Relaxed structures: Fm-3m KF(100) on P31c Si3N4(10-10)

6 cells of KF(100) on 2 of Si3N4(10-10), with [011] along [1-210]; the film is strained by +3.8% and +0.3% in the plane and −0.5% along its normal. The learned potential PET-MAD placed the film on the substrate, for up to three pairs of terminations. DFT then relaxed up to 6 Å on each side of the interface, with the rest of the substrate held and the rest of the film rigid, and the same atoms of each slab alone.

The interface (42 F, 42 K, 96 N and 72 Si atoms), relaxed in r2SCAN+rVV10:
252
Lattice="0 7.7442 0 -11.2272 0 0 0 0 50.4" pbc="T T F"
Si -5.657 0.753 6.592
Si -0.044 0.753 6.592
N -9.63 1.053 6.734
N -4.016 1.053 6.734
N -9.039 3.832 6.869
N -3.425 3.832 6.869
N -6.952 1.631 7.064
N -1.338 1.631 7.064
N -11.148 6.882 7.083
N -5.534 6.882 7.083
Si -8.588 2.337 7.216
Si -2.974 2.337 7.216
N -8.276 6.314 7.44
N -2.663 6.314 7.44
Si -9.547 7.311 7.694
Si -3.933 7.311 7.694
Si -8.569 4.718 8.184
Si -2.955 4.718 8.184
Si -6.773 6.425 8.203
Si -1.159 6.425 8.203
Si -6.821 1.581 8.882
Si -1.208 1.581 8.882
N -6.881 4.861 8.879
N -1.267 4.861 8.879
N -8.334 2.305 9.033
N -2.721 2.305 9.033
N -11.06 2.429 9.371
N -5.447 2.429 9.371
N -9.642 7.73 9.364
N -6.766 7.704 9.377
N -4.028 7.73 9.364
N -1.152 7.704 9.377
N -9.76 4.974 9.497
N -4.146 4.974 9.497
Si -5.645 4.106 9.809
Si -0.031 4.106 9.809
Si -9.627 1.611 9.895
Si -4.014 1.611 9.895
Si -9.611 6.413 10.447
Si -3.997 6.413 10.447
Si -6.785 7.4 11.05
Si -1.172 7.4 11.05
N -8.209 6.502 11.446
N -2.595 6.502 11.446
N -5.929 3.872 11.541
N -0.316 3.872 11.541
N -11.004 6.506 11.469
N -5.39 6.506 11.469
N -9.697 1.687 11.616
N -4.083 1.687 11.616
N -6.89 1.158 11.921
N -1.277 1.158 11.921
Si -5.615 2.301 12.192
Si -0.001 2.301 12.192
Si -5.615 5.221 12.576
Si -0.001 5.221 12.576
Si -8.422 1.349 12.741
Si -2.808 1.349 12.741
Si -8.422 6.173 13.125
Si -2.808 6.173 13.125
N -9.697 5.03 13.396
N -4.083 5.03 13.396
N -6.89 5.559 13.701
N -1.277 5.559 13.701
N -8.736 0 13.777
N -3.123 0 13.777
N -8.203 2.628 13.899
N -2.589 2.628 13.899
N -11.009 2.664 13.878
N -5.396 2.664 13.878
Si -9.587 3.558 14.312
Si -3.973 3.558 14.312
Si -6.78 2.557 14.891
Si -1.166 2.557 14.891
Si -6.78 5.501 15.434
Si -1.166 5.501 15.434
Si -8.422 0.222 15.462
Si -2.808 0.222 15.462
N -6.89 1.028 15.707
N -1.277 1.028 15.707
N -9.584 3.872 16.012
N -6.777 3.872 16.012
N -3.97 3.872 16.012
N -1.163 3.872 16.012
N -11.009 6.324 16.033
N -8.203 6.324 15.991
N -5.396 6.324 16.033
N -2.589 6.324 15.991
N -9.697 1.028 16.317
N -4.083 1.028 16.317
Si -5.615 0.222 16.562
Si -0.001 0.222 16.562
Si -9.587 5.501 16.59
Si -3.973 5.501 16.59
Si -9.587 2.557 17.133
Si -3.973 2.557 17.133
Si -6.78 3.558 17.712
Si -1.166 3.558 17.712
N -11.009 2.628 18.125
N -5.396 2.628 18.125
N -8.203 2.664 18.146
N -2.589 2.664 18.146
N -5.929 0 18.248
N -0.316 0 18.248
N -9.697 5.559 18.323
N -4.083 5.559 18.323
N -6.89 5.03 18.628
N -1.277 5.03 18.628
Si -5.615 6.173 18.899
Si -0.001 6.173 18.899
Si -5.615 1.349 19.283
Si -0.001 1.349 19.283
Si -8.422 5.221 19.448
Si -2.808 5.221 19.448
Si -8.422 2.301 19.832
Si -2.808 2.301 19.832
N -9.697 1.158 20.103
N -4.083 1.158 20.103
N -6.873 1.721 20.404
N -1.253 1.718 20.415
N -8.716 3.885 20.522
N -3.095 3.885 20.517
N -11.015 6.505 20.585
N -8.197 6.509 20.564
N -5.401 6.505 20.579
N -2.576 6.501 20.572
Si -9.592 7.406 20.991
Si -3.973 7.399 20.98
Si -6.803 6.42 21.579
Si -1.182 6.414 21.601
Si -6.813 1.64 22.123
Si -1.184 1.628 22.143
Si -8.454 4.118 22.246
Si -2.821 4.115 22.237
N -6.835 0.008 22.645
N -6.956 4.991 22.562
N -1.33 4.986 22.592
N -3.955 7.71 22.649
N -8.238 2.448 22.68
N -2.614 2.447 22.656
N -9.566 7.716 22.666
N -1.216 7.74 22.672
N -11.12 2.313 23.034
N -5.503 2.334 22.965
Si -9.588 1.585 23.223
Si -3.971 1.588 23.164
N -9.682 4.886 23.192
N -4.067 4.881 23.157
Si -5.735 4.712 23.829
Si -3.956 6.454 23.84
Si -0.123 4.716 23.896
Si -9.575 6.467 23.859
Si -6.773 7.353 24.307
Si -1.17 7.35 24.353
N -11.098 6.342 24.636
N -5.493 6.329 24.587
Si -5.737 2.294 24.748
Si -0.149 2.28 24.827
N -4.119 1.624 24.914
N -9.726 1.597 24.998
N -8.328 6.882 24.988
N -2.738 6.861 24.983
N -6.113 3.813 25.198
N -6.811 1.068 25.286
N -1.28 1.078 25.296
N -0.476 3.815 25.269
Si -2.922 0.716 25.63
Si -8.451 0.74 25.66
F -3.332 0.649 27.214
K -6.119 5.702 27.172
F -8.532 0.672 27.291
K -10.046 6.071 27.406
K -6.092 2.684 27.932
K -10.039 2.667 28.045
K -2.059 2.789 27.966
K -2.163 6.153 27.953
F -8.047 4.318 28.139
F -0.388 0.51 28.173
F -4.141 4.349 28.171
F -0.401 4.518 28.447
F -6.066 2.393 30.544
K -7.973 0.509 30.7
K -4.162 0.537 30.719
K -0.426 0.508 30.664
F -9.762 2.463 30.685
F -2.349 2.475 30.65
K -4.215 4.446 30.689
K -7.949 4.478 30.66
F -6.051 6.435 30.652
F -2.374 6.373 30.669
K -0.41 4.467 30.844
F -9.759 6.38 30.756
F -7.934 0.548 33.322
F -4.191 0.548 33.322
F -0.449 0.548 33.322
K -9.805 2.485 33.322
K -6.062 2.485 33.322
K -2.32 2.485 33.322
F -7.934 4.421 33.322
F -4.191 4.421 33.322
F -0.449 4.421 33.322
K -9.805 6.357 33.322
K -6.062 6.357 33.322
K -2.32 6.357 33.322
K -7.934 0.548 35.946
K -4.191 0.548 35.946
K -0.449 0.548 35.946
F -9.805 2.485 35.946
F -6.062 2.485 35.946
F -2.32 2.485 35.946
K -7.934 4.421 35.946
K -4.191 4.421 35.946
K -0.449 4.421 35.946
F -9.805 6.357 35.946
F -6.062 6.357 35.946
F -2.32 6.357 35.946
F -7.934 0.548 38.571
F -4.191 0.548 38.571
F -0.449 0.548 38.571
K -9.805 2.485 38.571
K -6.062 2.485 38.571
K -2.32 2.485 38.571
F -7.934 4.421 38.571
F -4.191 4.421 38.571
F -0.449 4.421 38.571
K -9.805 6.357 38.571
K -6.062 6.357 38.571
K -2.32 6.357 38.571
K -7.924 0.556 41.198
K -4.181 0.556 41.198
K -0.439 0.556 41.198
F -9.805 2.487 41.211
F -6.062 2.487 41.211
F -2.32 2.487 41.211
K -7.924 4.428 41.198
K -4.181 4.428 41.198
K -0.439 4.428 41.198
F -9.805 6.359 41.211
F -6.062 6.359 41.211
F -2.32 6.359 41.211
F -7.934 0.546 43.804
F -4.191 0.546 43.804
F -0.449 0.546 43.804
K -9.804 2.484 43.825
K -6.062 2.484 43.825
K -2.32 2.484 43.825
F -7.934 4.418 43.804
F -4.191 4.418 43.804
F -0.449 4.418 43.804
K -9.804 6.356 43.825
K -6.062 6.356 43.825
K -2.32 6.356 43.825

The strained slab of Fm-3m KF(100) alone (42 F and 42 K atoms), relaxed in r2SCAN+rVV10:
84
Lattice="0 7.7442 0 -11.2272 0 0 0 0 28.8" pbc="T T F"
F -7.929 0.541 6.54
F -4.186 0.541 6.54
F -0.444 0.541 6.54
K -9.8 2.478 6.521
K -6.057 2.478 6.521
K -2.315 2.478 6.521
F -7.929 4.413 6.54
F -4.186 4.413 6.54
F -0.444 4.413 6.54
K -9.8 6.35 6.521
K -6.057 6.35 6.521
K -2.315 6.35 6.521
F -9.8 2.478 9.142
F -6.058 2.478 9.142
F -2.316 2.478 9.142
F -9.8 6.35 9.142
F -6.058 6.35 9.142
F -2.316 6.35 9.142
K -7.929 0.542 9.152
K -4.186 0.542 9.152
K -0.444 0.542 9.152
K -7.929 4.414 9.152
K -4.186 4.414 9.152
K -0.444 4.414 9.152
F -7.929 0.541 11.775
F -4.186 0.541 11.775
F -0.444 0.541 11.775
K -9.8 2.478 11.775
K -6.057 2.478 11.775
K -2.315 2.478 11.775
F -7.929 4.414 11.775
F -4.186 4.414 11.775
F -0.444 4.414 11.775
K -9.8 6.35 11.775
K -6.057 6.35 11.775
K -2.315 6.35 11.775
K -7.929 0.541 14.4
K -4.186 0.541 14.4
K -0.444 0.541 14.4
F -9.8 2.478 14.4
F -6.057 2.478 14.4
F -2.315 2.478 14.4
K -7.929 4.414 14.4
K -4.186 4.414 14.4
K -0.444 4.414 14.4
F -9.8 6.35 14.4
F -6.057 6.35 14.4
F -2.315 6.35 14.4
F -7.929 0.541 17.024
F -4.186 0.541 17.024
F -0.444 0.541 17.024
K -9.8 2.478 17.024
K -6.057 2.478 17.024
K -2.315 2.478 17.024
F -7.929 4.414 17.024
F -4.186 4.414 17.024
F -0.444 4.414 17.024
K -9.8 6.35 17.024
K -6.057 6.35 17.024
K -2.315 6.35 17.024
K -7.919 0.549 19.652
K -4.176 0.549 19.652
K -0.434 0.549 19.652
F -9.8 2.48 19.664
F -6.057 2.48 19.664
F -2.315 2.48 19.664
K -7.919 4.421 19.652
K -4.176 4.421 19.652
K -0.434 4.421 19.652
F -9.8 6.352 19.664
F -6.057 6.352 19.664
F -2.315 6.352 19.664
F -7.929 0.539 22.258
F -4.186 0.539 22.258
F -0.444 0.539 22.258
K -9.799 2.477 22.279
K -6.057 2.477 22.279
K -2.315 2.477 22.279
F -7.929 4.412 22.258
F -4.186 4.412 22.258
F -0.444 4.412 22.258
K -9.799 6.349 22.279
K -6.057 6.349 22.279
K -2.315 6.349 22.279

The interface (42 F, 42 K, 96 N and 72 Si atoms), relaxed in r2SCAN+rVV10:
252
Lattice="0 7.7442 0 -11.2272 0 0 0 0 53.76" pbc="T T F"
N -10.384 6.242 7.455
N -4.771 6.242 7.455
N -9.709 1.291 7.638
N -4.096 1.291 7.638
N -8.443 3.973 8.036
N -2.829 3.973 8.036
Si -10.549 0.008 8.146
Si -4.936 0.008 8.146
Si -9.388 5.329 8.338
Si -3.775 5.329 8.338
Si -9.474 2.566 8.647
Si -3.86 2.566 8.647
Si -7.068 3.574 9.305
Si -1.454 3.574 9.305
N -11.09 2.799 9.543
N -5.476 2.799 9.543
N -5.782 0 9.688
N -0.168 0 9.688
N -8.212 2.407 9.845
N -2.599 2.407 9.845
N -9.683 5.553 10.011
N -4.07 5.553 10.011
N -6.954 5.07 10.21
N -1.34 5.07 10.21
Si -5.631 6.179 10.466
Si -0.017 6.179 10.466
Si -5.647 1.431 10.733
Si -0.034 1.431 10.733
Si -8.431 5.232 11.129
Si -2.817 5.232 11.129
Si -8.442 2.238 11.495
Si -2.828 2.238 11.495
N -9.784 1.181 11.707
N -4.171 1.181 11.707
N -6.88 1.651 11.994
N -1.266 1.651 11.994
N -8.733 3.848 12.099
N -3.12 3.848 12.099
N -11.046 6.541 12.153
N -8.233 6.516 12.248
N -5.433 6.541 12.153
N -2.62 6.516 12.248
Si -9.64 7.454 12.61
Si -4.027 7.454 12.61
Si -6.78 6.429 13.195
Si -1.166 6.429 13.195
Si -6.78 1.629 13.738
Si -1.166 1.629 13.738
Si -8.422 4.094 13.767
Si -2.808 4.094 13.767
N -6.89 4.9 14.011
N -1.277 4.9 14.011
N -9.584 0 14.316
N -6.777 0 14.316
N -3.97 0 14.316
N -1.163 0 14.316
N -11.009 2.452 14.337
N -8.203 2.452 14.295
N -5.396 2.452 14.337
N -2.589 2.452 14.295
N -9.697 4.9 14.621
N -4.083 4.9 14.621
Si -9.587 1.629 14.895
Si -3.973 1.629 14.895
Si -5.615 4.094 14.866
Si -0.001 4.094 14.866
Si -9.587 6.429 15.438
Si -3.973 6.429 15.438
Si -6.78 7.431 16.016
Si -1.166 7.431 16.016
N -11.009 6.5 16.429
N -5.396 6.5 16.429
N -8.203 6.536 16.45
N -2.589 6.536 16.45
N -9.697 1.687 16.627
N -4.083 1.687 16.627
N -5.929 3.872 16.552
N -0.316 3.872 16.552
N -6.89 1.158 16.932
N -1.277 1.158 16.932
Si -5.615 2.301 17.203
Si -0.001 2.301 17.203
Si -5.615 5.221 17.587
Si -0.001 5.221 17.587
Si -8.422 1.349 17.753
Si -2.808 1.349 17.753
Si -8.422 6.173 18.136
Si -2.808 6.173 18.136
N -9.697 5.03 18.407
N -4.083 5.03 18.407
N -6.89 5.559 18.712
N -1.277 5.559 18.712
N -8.736 0 18.787
N -3.123 0 18.787
N -8.203 2.628 18.91
N -2.589 2.628 18.91
N -11.009 2.664 18.889
N -5.396 2.664 18.889
Si -9.587 3.558 19.323
Si -3.973 3.558 19.323
Si -6.78 2.557 19.902
Si -1.166 2.557 19.902
Si -6.78 5.501 20.445
Si -1.166 5.501 20.445
Si -8.422 0.222 20.473
Si -2.808 0.222 20.473
N -6.89 1.028 20.718
N -1.277 1.028 20.718
N -9.584 3.872 21.023
N -6.777 3.872 21.023
N -3.97 3.872 21.023
N -1.163 3.872 21.023
N -11.009 6.324 21.044
N -8.203 6.324 21.002
N -5.396 6.324 21.044
N -2.589 6.324 21.002
N -9.697 1.028 21.328
N -4.083 1.028 21.328
Si -5.615 0.222 21.573
Si -0.001 0.222 21.573
Si -9.587 5.501 21.601
Si -3.973 5.501 21.601
Si -9.625 2.566 22.14
Si -4.005 2.567 22.142
Si -6.86 3.583 22.731
Si -1.25 3.583 22.733
N -11.068 2.644 23.095
N -5.456 2.643 23.096
N -8.273 2.68 23.192
N -2.659 2.679 23.191
N -5.922 7.719 23.242
N -0.302 7.72 23.244
N -4.087 5.515 23.349
N -9.702 5.518 23.35
N -6.995 5.06 23.631
N -1.381 5.054 23.633
Si -5.645 6.108 23.845
Si -0.042 6.108 23.855
Si -5.638 1.355 24.214
Si -0.042 1.362 24.22
Si -8.469 5.32 24.601
Si -2.859 5.271 24.623
Si -8.459 2.315 24.875
Si -2.846 2.343 24.891
N -9.791 1.228 25.163
N -4.172 1.215 25.155
N -6.906 1.664 25.33
N -1.302 1.671 25.327
N -11.041 6.274 25.507
N -5.444 6.29 25.506
N -8.548 3.887 25.672
N -3.004 3.874 25.674
N -8.316 6.69 25.792
N -2.698 6.66 25.786
Si -4.263 7.443 26.032
Si -9.922 7.46 26.058
Si -1.091 6.416 26.71
Si -6.71 6.488 26.683
Si -6.541 1.482 26.981
Si -0.972 1.494 26.991
Si -7.705 3.943 27.197
N -5.624 0.116 27.321
N -0.043 0.11 27.306
Si -2.437 3.957 27.401
N -1.385 5.197 27.749
N -7.016 5.289 27.787
N -1.88 2.426 27.93
N -7.442 2.457 27.904
F -3.829 4.141 28.239
K -4.91 5.899 30.117
K -4.801 1.792 30.286
K -0.713 5.924 30.33
K -0.731 1.741 30.438
F -6.611 0.005 30.545
K -8.37 1.951 30.532
F -10.277 3.832 30.533
K -8.344 5.743 30.472
F -2.818 7.693 30.46
F -10.131 7.709 30.594
F -6.405 3.828 30.659
F -4.626 1.932 33.007
F -0.988 1.949 33.038
F -0.975 5.744 33.025
F -4.647 5.758 33.02
K -2.831 7.697 33.036
F -8.43 1.908 33.141
K -10.283 3.854 33.098
K -6.538 3.85 33.135
F -8.421 5.783 33.112
K -10.275 7.707 33.133
K -6.54 7.714 33.098
K -2.834 3.861 33.165
K -8.425 1.91 35.717
K -4.682 1.91 35.717
K -0.94 1.91 35.717
F -10.296 3.846 35.717
F -6.554 3.846 35.717
F -2.811 3.846 35.717
K -8.425 5.782 35.717
K -4.682 5.782 35.717
K -0.94 5.782 35.717
F -10.296 7.718 35.717
F -6.554 7.718 35.717
F -2.811 7.718 35.717
F -8.425 1.91 38.342
F -4.682 1.91 38.342
F -0.94 1.91 38.342
K -10.296 3.846 38.342
K -6.554 3.846 38.342
K -2.811 3.846 38.342
F -8.425 5.782 38.342
F -4.682 5.782 38.342
F -0.94 5.782 38.342
K -10.296 7.718 38.342
K -6.554 7.718 38.342
K -2.811 7.718 38.342
K -8.425 1.91 40.966
K -4.682 1.91 40.966
K -0.94 1.91 40.966
F -10.296 3.846 40.966
F -6.554 3.846 40.966
F -2.811 3.846 40.966
K -8.425 5.782 40.966
K -4.682 5.782 40.966
K -0.94 5.782 40.966
F -10.296 7.718 40.966
F -6.554 7.718 40.966
F -2.811 7.718 40.966
F -8.425 1.912 43.606
F -4.682 1.912 43.606
F -0.94 1.912 43.606
K -10.286 3.853 43.593
K -6.544 3.853 43.593
K -2.801 3.853 43.593
F -8.425 5.784 43.606
F -4.682 5.784 43.606
F -0.94 5.784 43.606
K -10.286 7.726 43.593
K -6.544 7.726 43.593
K -2.801 7.726 43.593
K -8.425 1.909 46.22
K -4.682 1.909 46.22
K -0.94 1.909 46.22
F -10.296 3.844 46.2
F -6.554 3.844 46.2
F -2.811 3.844 46.2
K -8.425 5.782 46.22
K -4.682 5.782 46.22
K -0.94 5.782 46.22
F -10.296 7.716 46.2
F -6.554 7.716 46.2
F -2.811 7.716 46.2
